Relaxed structures from a DFT study of Ni on W's site in free-standing monolayer 2H-WSe2

They can include metastable forms and reference structures, such as a clean host or a free molecule. Learned potentials proposed many of the starting structures, and made any amorphous part.

A slab (NiSe72W35, charge -1, net moment 1 μB), relaxed in rev-vdW-DF2:
108
Lattice="19.8263 0 0 -9.9132 17.1701 0 0 0 19" pbc="T T F"
Se 8.136 16.145 7.66
Se 13.2 1.911 7.848
Se 16.52 1.949 7.821
Se 8.255 10.477 7.848
Se 3.28 13.341 7.839
Se 6.579 13.314 7.793
Se 9.948 13.334 7.822
Se 4.906 16.211 7.793
Se 6.587 1.905 7.915
Se 9.898 1.907 7.877
Se -1.63 4.789 7.88
Se 1.648 4.764 7.912
Se 4.943 4.751 7.915
Se 8.25 4.763 7.887
Se 11.561 4.772 7.868
Se 14.873 4.784 7.869
Se -3.301 7.634 7.877
Se 0 7.628 7.898
Se 3.299 7.623 7.89
Se 6.601 7.618 7.876
Se 9.913 7.627 7.869
Se 13.22 7.633 7.869
Se -4.953 10.495 7.878
Se -1.655 10.492 7.879
Se 1.641 10.485 7.871
Se 4.943 10.478 7.854
Se 11.579 10.49 7.87
Se -0.012 13.349 7.872
Se -6.58 13.364 7.882
Se -3.307 13.357 7.9
Se -4.962 16.215 7.913
Se -1.662 16.215 7.891
Se 1.632 16.211 7.855
Se 3.267 1.886 7.995
Se -0.023 1.794 8.124
Se -8.37 16.252 8.124
W 16.502 0.01 9.417
W 8.26 14.287 9.417
W 11.562 2.861 9.544
W 14.86 2.854 9.525
W 13.216 5.726 9.548
W 8.258 8.582 9.544
W 11.567 8.583 9.548
W 3.3 11.446 9.537
W 6.596 11.441 9.52
W 9.902 11.444 9.526
W 1.65 14.305 9.538
W 4.951 14.306 9.483
W 3.293 17.162 9.52
W 4.958 2.862 9.617
W 8.26 2.859 9.573
W 18.084 2.926 9.586
W -3.294 5.73 9.559
W 0.006 5.731 9.594
W 3.302 5.736 9.591
W 6.606 5.724 9.572
W 9.913 5.723 9.554
W -4.957 8.585 9.555
W -1.657 8.592 9.565
W 1.653 8.594 9.568
W 4.955 8.59 9.555
W -3.301 11.439 9.566
W -0.001 11.446 9.557
W -6.598 11.453 9.561
W 11.577 14.199 9.588
W -4.946 14.31 9.596
W -1.644 14.305 9.569
W -3.294 17.161 9.592
W 0.004 17.166 9.556
W 1.641 2.951 9.667
W -6.536 17.115 9.669
Ni 0.575 0.331 9.842
Se 8.495 16.352 10.882
Se 9.926 1.905 11.238
Se 13.217 1.896 11.21
Se 16.491 1.856 11.198
Se 8.269 4.774 11.245
Se 11.568 4.766 11.228
Se 14.865 4.756 11.22
Se -3.312 7.634 11.241
Se 6.612 7.644 11.237
Se 9.912 7.636 11.228
Se 13.214 7.629 11.232
Se -4.958 10.484 11.242
Se -1.648 10.495 11.246
Se 1.66 10.509 11.237
Se 4.961 10.513 11.221
Se 8.25 10.499 11.211
Se 11.55 10.496 11.221
Se 0.018 13.353 11.237
Se 3.325 13.366 11.201
Se 6.629 13.393 11.157
Se 9.852 13.356 11.2
Se 1.672 16.21 11.222
Se 5 16.216 11.157
Se 3.316 1.915 11.314
Se 6.629 1.906 11.273
Se -0.015 2.031 11.338
Se -1.668 4.8 11.284
Se 4.965 4.789 11.272
Se 1.662 4.85 11.318
Se -0.004 7.656 11.253
Se 3.313 7.66 11.252
Se -6.589 13.326 11.286
Se -3.284 13.338 11.255
Se -8.16 16.142 11.34
Se -4.881 16.185 11.32
Se -1.623 16.209 11.254

A slab (NiSe72W35, charge -2), relaxed in rev-vdW-DF2:
108
Lattice="19.8263 0 0 -9.9132 17.1701 0 0 0 19" pbc="T T F"
Se 8.167 16.162 7.659
Se 16.518 1.953 7.827
Se 3.288 13.345 7.838
Se 6.595 13.33 7.791
Se 9.949 13.327 7.826
Se 4.928 16.216 7.791
Se 6.581 1.901 7.914
Se 9.897 1.905 7.873
Se 13.204 1.91 7.85
Se 4.937 4.748 7.914
Se -1.627 4.786 7.875
Se 1.641 4.759 7.909
Se 8.248 4.762 7.885
Se 11.563 4.771 7.867
Se 14.877 4.785 7.872
Se -3.299 7.633 7.876
Se 0 7.626 7.898
Se 3.297 7.623 7.887
Se 6.598 7.618 7.873
Se 9.913 7.627 7.867
Se 13.222 7.633 7.868
Se -4.952 10.497 7.876
Se -1.654 10.492 7.874
Se 1.643 10.486 7.866
Se 4.946 10.483 7.85
Se 8.255 10.479 7.85
Se 11.582 10.491 7.871
Se -0.011 13.35 7.865
Se -6.583 13.367 7.874
Se -3.31 13.357 7.897
Se -4.972 16.211 7.909
Se -1.663 16.214 7.886
Se 1.638 16.212 7.85
Se 3.259 1.882 7.998
Se -0.038 1.776 8.134
Se -8.397 16.25 8.133
W 16.501 0.026 9.428
W 8.274 14.277 9.428
W 11.559 2.859 9.541
W 14.861 2.856 9.529
W 13.217 5.727 9.547
W 8.256 8.58 9.541
W 11.568 8.582 9.546
W 3.301 11.446 9.531
W 9.904 11.441 9.528
W 6.593 11.45 9.518
W 1.65 14.306 9.531
W 4.962 14.312 9.48
W 3.3 17.154 9.518
W 4.952 2.859 9.615
W 8.258 2.856 9.568
W 18.068 2.938 9.591
W -3.283 5.731 9.559
W 0.004 5.729 9.595
W 3.293 5.737 9.588
W 6.602 5.723 9.568
W 9.912 5.722 9.55
W -4.955 8.586 9.553
W -1.657 8.594 9.562
W 1.653 8.596 9.563
W 4.954 8.592 9.55
W -3.299 11.438 9.562
W 0 11.447 9.551
W -6.592 11.461 9.558
W 11.576 14.178 9.59
W -4.95 14.309 9.594
W -1.642 14.303 9.563
W -3.299 17.154 9.587
W 0.005 17.165 9.55
W 1.638 2.956 9.671
W -6.535 17.11 9.67
Ni 0.587 0.34 9.851
Se 8.527 16.369 10.869
Se 9.924 1.902 11.232
Se 13.215 1.893 11.206
Se 16.483 1.857 11.208
Se 8.266 4.772 11.239
Se 11.568 4.765 11.224
Se 14.867 4.76 11.219
Se -3.31 7.636 11.238
Se 6.609 7.643 11.232
Se 9.911 7.635 11.224
Se 13.216 7.63 11.229
Se -0.004 7.658 11.249
Se 3.311 7.661 11.247
Se -4.956 10.486 11.237
Se -1.645 10.497 11.242
Se 1.661 10.511 11.231
Se 4.96 10.515 11.216
Se 8.247 10.497 11.206
Se 11.556 10.495 11.219
Se -3.284 13.338 11.248
Se 9.85 13.345 11.208
Se 0.02 13.353 11.231
Se 3.329 13.369 11.192
Se 6.633 13.397 11.16
Se -1.623 16.207 11.246
Se 1.673 16.208 11.216
Se 5.005 16.216 11.16
Se 3.311 1.911 11.311
Se 6.626 1.901 11.266
Se -0.021 2.026 11.341
Se -1.665 4.803 11.294
Se 4.959 4.787 11.266
Se 1.659 4.851 11.321
Se -6.588 13.326 11.293
Se -8.17 16.138 11.339
Se -4.884 16.181 11.321
